Relaxed crystal structures

W3Se4S2 (P-6m2), relaxed in rev-vdW-DF2:
{"group": "P-6m2", "cell": {"a": 3.254, "c": 27.313}, "sites": [["W", "1a", 0, 0, 0], ["W", "2h", "1/3", "2/3", 0.233], ["Se", "2g", 0, 0, 0.1706], ["Se", "2g", 0, 0, 0.2952], ["S", "2h", "1/3", "2/3", 0.0567]]}

WS2 (P63/mmc), relaxed in rev-vdW-DF2:
{"group": "P6_3/mmc", "cell": {"a": 3.171, "c": 12.426}, "sites": [["W", "2c", "1/3", "2/3", 0.25], ["S", "4f", "1/3", "2/3", 0.6231]]}

WSeS (P63mc), relaxed in rev-vdW-DF2:
{"group": "P6_3mc", "cell": {"a": 3.235, "c": 12.73}, "sites": [["W", "2b", "1/3", "2/3", 0.25], ["S", "2b", "1/3", "2/3", 0.6289], ["Se", "2b", "1/3", "2/3", 0.8853]]}

SeS2 (P-3m1), relaxed in rev-vdW-DF2:
{"group": "P-3m1", "cell": {"a": 3.569, "c": 5.719}, "sites": [["Se", "1a", 0, 0, 0], ["S", "2d", "1/3", "2/3", 0.2593]]}

Se (C2/m), relaxed in rev-vdW-DF2:
{"group": "C2/m", "cell": {"a": 7.305, "b": 3.786, "c": 5.211, "beta": 89.3}, "sites": [["Se", "2a", 0, 0, 0], ["Se", "4i", 0.6182, 0, 0.3325]]}

Se2S (C2), relaxed in rev-vdW-DF2:
{"group": "C2", "cell": {"a": 6.961, "b": 4.283, "c": 4.934, "beta": 91.25}, "sites": [["S", "2a", 0, 0.21, 0], ["Se", "4c", 0.1232, 0.8838, 0.3266]]}

Se5S (P2/c), relaxed in rev-vdW-DF2:
{"group": "P2/c", "cell": {"a": 5, "b": 3.858, "c": 15.388, "beta": 87.27}, "sites": [["Se", "2a", 0, 0, 0], ["Se", "4g", 0.3273, 0.5062, 0.0568], ["S", "2e", 0, 0.7256, 0.25], ["Se", "4g", 0.3241, 1.0692, 0.3068]]}

Se5S (C2/c), relaxed in rev-vdW-DF2:
{"group": "C2/c", "cell": {"a": 12.645, "b": 3.892, "c": 15.076, "beta": 127.72}, "sites": [["Se", "4a", 0, 0, 0], ["Se", "8f", 0.1688, 0.5051, 0.0315], ["S", "4e", 0, 0.6781, 0.25], ["Se", "8f", 0.66, 0.5103, 0.2653]]}

SeS2 (R-3m), relaxed in rev-vdW-DF2:
{"group": "R-3m", "cell": {"a": 3.56, "c": 17.593}, "sites": [["Se", "3a", 0, 0, 0], ["S", "6c", 0, 0, 0.2489]]}

Se (Pbca), relaxed in rev-vdW-DF2:
{"group": "Pbca", "cell": {"a": 5.893, "b": 6.026, "c": 9.088}, "sites": [["Se", "4a", 0, 0, 0], ["Se", "8c", 0.0832, 0.091, 0.3963]]}

WSeS (P-6m2), relaxed in rev-vdW-DF2:
{"group": "P-6m2", "cell": {"a": 3.233, "c": 12.767}, "sites": [["W", "1a", 0, 0, 0], ["W", "1d", "1/3", "2/3", 0.5], ["S", "2h", "1/3", "2/3", 0.1218], ["Se", "2g", 0, 0, 0.366]]}

Se2S (P3m1), relaxed in rev-vdW-DF2:
{"group": "P3m1", "cell": {"a": 3.667, "c": 5.706}, "sites": [["Se", "1a", 0, 0, 0], ["S", "1b", "1/3", "2/3", 0.2554], ["Se", "1c", "2/3", "1/3", 0.7166]]}
